Relaxed point defects in Cu2HgGeTe2S2 (Fmm2)

Each is one defect in a periodic cell, named by the atoms that it adds and removes. Nearby atoms may have rearranged, and its site needn't be the most stable one. Unless it was free, the lattice is the bulk crystal's, which may come from another functional.

Hg in place of one Ge atom (Cu12Ge5Hg7S12Te12, charge -2), loosely relaxed in r2SCAN:
48
Lattice="-4.1426 8.3323 5.6008 -4.1426 8.3323 -5.6008 -8.2853 -8.3323 0" pbc="T T T"
Cu -10.295 2.056 -5.558
Cu -6.152 6.211 -5.508
S -10.142 -0.027 -4.548
S -6.015 4.096 -4.517
Ge -8.282 0.019 -3.251
Ge -4.157 4.12 -3.206
Ge -12.477 4.209 -3.211
Hg -8.48 4.205 -3.153
Ge -8.342 8.34 -3.234
Hg -4.324 8.333 -3.069
Te -8.164 -1.935 -1.593
Te -8.151 1.985 -1.581
Te -8.258 10.312 -1.58
Te -4.085 2.201 -1.467
Te -12.373 2.257 -1.49
Te -12.352 6.123 -1.454
Te -4.039 6.086 -1.489
Te -8.247 6.394 -1.546
Cu -10.224 2.122 -0.086
Cu -6.157 6.21 -0.051
Cu -10.201 -2.112 -0.034
Cu -6.162 -2.052 -0.004
Cu -6.153 2.057 0.043
Cu -14.43 6.216 0.043
Cu -10.288 10.394 0.004
Cu -6.214 10.404 -0.029
Cu -2.038 2.145 0.083
Cu -10.279 6.21 0.05
S -10.367 0.011 0.805
S -6.277 8.294 0.855
S -6.485 -4.136 0.993
S -2.344 -0.001 1.012
S -10.138 4.129 1.048
S -6.472 4.153 0.992
S -10.558 8.314 1.009
S -6.425 12.436 1.039
S -10.207 -4.109 1.114
S -6.049 -0.016 1.055
Hg -4.193 8.378 2.27
Ge -8.31 4.168 2.398
Hg -8.266 8.333 2.414
Hg -8.563 -0.005 2.501
Hg -12.589 4.052 2.592
Hg -4.391 4.331 2.613
Te -8.23 2.222 4.12
Te -8.204 6.118 4.122
Te -12.391 1.942 4.263
Te -4.091 6.442 4.251

Ge in place of one Te atom (Cu12Ge7Hg6S12Te11, charge -2), loosely relaxed in r2SCAN:
48
Lattice="-4.1426 8.3323 5.6008 -4.1426 8.3323 -5.6008 -8.2853 -8.3323 0" pbc="T T T"
S -6.092 4.181 -4.552
Ge -12.436 4.182 -3.266
Ge -4.214 4.201 -3.273
Ge -8.302 -0.029 -3.216
Ge -8.343 8.311 -3.248
Hg -4.31 8.39 -3.182
Hg -8.531 4.21 -3.061
Te -8.267 -2.016 -1.6
Te -4.081 6.152 -1.552
Te -8.229 1.939 -1.53
Te -12.384 2.268 -1.506
Te -4.082 2.284 -1.515
Te -12.345 6.106 -1.503
Te -8.24 6.426 -1.457
Te -8.163 10.248 -1.512
Cu -6.227 -2.06 -0.056
Cu -1.918 2.104 -0.106
Cu -10.287 -2.085 0.011
Cu -10.305 2.087 0.002
Cu -6.152 2.053 -0.003
Cu -14.452 6.296 -0.013
Cu -6.124 6.286 -0.009
Cu -10.244 10.454 -0.012
Cu -10.326 14.603 -0.003
Cu -10.299 6.23 0.092
Cu -6.132 10.415 0.109
S -6.439 -4.179 0.941
S -2.344 0.058 0.941
S -10.149 -4.173 1.017
S -10.636 -0.002 0.998
S -6.07 -0.026 1.028
S -10.092 4.139 1.047
S -6.389 4.165 0.974
S -14.251 8.366 1.003
S -10.572 8.356 1.017
S -6.534 12.543 0.973
S -5.984 8.326 1.072
Ge -8.261 4.16 2.335
Hg -8.525 -0.006 2.475
Ge -12.45 0.209 2.533
Hg -8.333 8.368 2.476
Hg -4.271 4.169 2.555
Hg -12.727 3.7 2.737
Te -8.167 2.23 4.065
Te -8.246 6.106 4.069
Te -4.097 6.416 4.084
Ge -12.325 1.809 4.339
Cu -10.306 2.049 5.458

Ge in place of one Te atom (Cu12Ge7Hg6S12Te11, charge -1, atomic moments summing to 0.6 μB), relaxed in r2SCAN:
48
Lattice="-4.1426 8.3323 5.6008 -4.1426 8.3323 -5.6008 -8.2853 -8.3323 0" pbc="T T T"
S -10.135 0.014 -4.569
S -6.071 4.152 -4.557
Ge -4.197 4.182 -3.273
Ge -8.313 8.337 -3.25
Ge -8.293 -0.02 -3.219
Ge -12.438 4.183 -3.233
Hg -8.48 4.182 -3.064
Hg -4.295 8.354 -3.095
Te -8.24 -1.995 -1.591
Te -8.193 1.933 -1.511
Te -3.993 2.242 -1.54
Te -12.386 2.263 -1.494
Te -12.348 6.108 -1.498
Te -4.067 6.104 -1.517
Te -8.227 6.429 -1.499
Te -8.224 10.272 -1.523
Cu -6.189 -2.05 -0.052
Cu -6.254 -6.258 -0.009
Cu -10.257 -2.06 0.02
Cu -10.295 2.112 -0.01
Cu -6.078 2.052 -0.025
Cu -1.918 2.109 0.004
Cu -14.453 6.297 -0.021
Cu -6.141 6.277 -0.007
Cu -10.338 10.443 -0.041
Cu -10.297 14.56 -0.006
Cu -10.288 6.229 0.055
Cu -6.172 10.411 0.065
S -10.13 -4.157 1.027
S -6.448 -4.147 0.977
S -10.62 0.023 0.992
S -6.014 -0.015 1.019
S -2.3 0.004 0.97
S -10.116 4.159 1.041
S -6.409 4.15 0.961
S -10.578 8.349 0.995
S -6.522 12.539 0.956
S -5.996 8.329 1.055
Ge -8.285 4.156 2.326
Hg -8.495 -0.032 2.471
Ge -12.456 0.186 2.477
Hg -4.299 4.205 2.529
Hg -8.37 8.328 2.461
Hg -12.791 3.778 2.708
Te -8.3 2.221 4.07
Te -8.222 6.091 4.071
Te -4.083 6.45 4.072
Ge -12.352 1.87 4.256

Ge in place of one Cu atom (Cu11Ge7Hg6S12Te12, charge +3), relaxed in r2SCAN:
48
Lattice="-4.1426 8.3323 5.6008 -4.1426 8.3323 -5.6008 -8.2853 -8.3323 0" pbc="T T T"
S -10.118 0.035 -4.523
S -10.509 4.126 -4.534
Ge -8.179 0.059 -3.208
Ge -12.516 4.106 -3.211
Ge -4.101 4.175 -3.221
Ge -8.43 8.331 -3.227
Hg -8.022 4.226 -3.016
Hg -4.748 8.256 -2.931
Te -8.244 -1.894 -1.499
Te -8.228 1.974 -1.49
Te -12.389 2.183 -1.521
Te -4.109 2.238 -1.508
Te -12.322 6.042 -1.498
Te -4.061 6.073 -1.468
Te -8.243 6.45 -1.469
Te -8.236 10.311 -1.549
Cu -10.286 -2.064 0.049
Cu -6.143 -2.144 -0.048
Cu -6.187 2.013 0.036
Cu -10.322 2.106 -0.026
Cu -10.294 6.215 0.038
Cu -14.414 6.334 -0.016
Cu -6.156 6.253 0.033
Cu -6.174 10.415 0.003
Cu -10.294 14.56 0.032
Cu -2.144 2.121 0.126
Cu -10.212 10.396 0.061
S -10.183 -4.143 1.05
S -6.107 -0.077 1.031
S -10.585 0.041 0.976
S -2.457 -0.02 0.958
S -10.194 4.128 1.021
S -6.488 4.136 0.976
S -10.526 8.312 0.985
S -6.003 8.337 1.037
S -10.069 12.487 1.006
S -6.417 12.526 0.965
Ge -8.336 4.223 2.327
Ge -4.154 8.298 2.34
Hg -8.49 -0.149 2.449
Hg -12.503 4.335 2.376
Hg -4.364 4.243 2.522
Hg -8.385 8.326 2.528
Te -8.076 2.188 4.042
Te -12.596 2.007 4.073
Te -8.194 6.089 4.1
Te -4.084 6.442 4.118
Ge -10.326 2.074 5.448

Ge in place of one Cu atom (Cu11Ge7Hg6S12Te12, charge +1), loosely relaxed in r2SCAN:
48
Lattice="-4.1426 8.3323 5.6008 -4.1426 8.3323 -5.6008 -8.2853 -8.3323 0" pbc="T T T"
Cu -6.151 6.209 -5.508
Ge -10.263 2.077 -5.302
S -5.978 4.133 -4.533
Ge -8.318 -0.095 -3.269
Ge -12.471 4.26 -3.267
Ge -4.126 4.129 -3.227
Ge -8.36 8.381 -3.228
Hg -8.548 4.183 -3.087
Hg -4.4 8.284 -3.083
Te -8.21 1.918 -1.601
Te -12.347 2.246 -1.619
Te -8.224 -1.922 -1.491
Te -4.064 2.242 -1.477
Te -12.358 6.107 -1.491
Te -4.066 6.085 -1.51
Te -8.216 6.427 -1.533
Te -8.183 10.273 -1.484
Cu -6.149 -1.706 -0.076
Cu -10.295 2.094 -0.099
Cu -14.433 5.958 -0.054
Cu -10.3 -2.096 0.016
Cu -6.162 2.201 -0.017
Cu -10.269 6.214 -0.023
Cu -6.15 6.294 0.006
Cu -6.087 10.277 0.006
Cu -10.249 10.413 0.038
Cu -2.014 2.112 0.055
S -10.568 0.021 0.948
S -10.187 -4.154 1.045
S -6.49 -3.725 0.973
S -2.373 -0.003 0.973
S -10.19 4.128 0.986
S -6.517 4.22 0.991
S -14.306 7.93 1.047
S -10.599 8.295 0.954
S -6.388 12.32 1.035
S -6.089 0.194 1.098
S -5.98 8.285 1.095
Ge -12.39 -0.062 2.371
Ge -8.38 4.226 2.361
Hg -8.552 -0.032 2.537
Hg -4.385 4.148 2.525
Hg -12.476 4.195 2.475
Hg -8.545 8.363 2.55
Te -12.348 1.915 4.131
Te -8.167 2.237 4.068
Te -8.204 6.137 4.111
Te -4.09 6.365 4.127
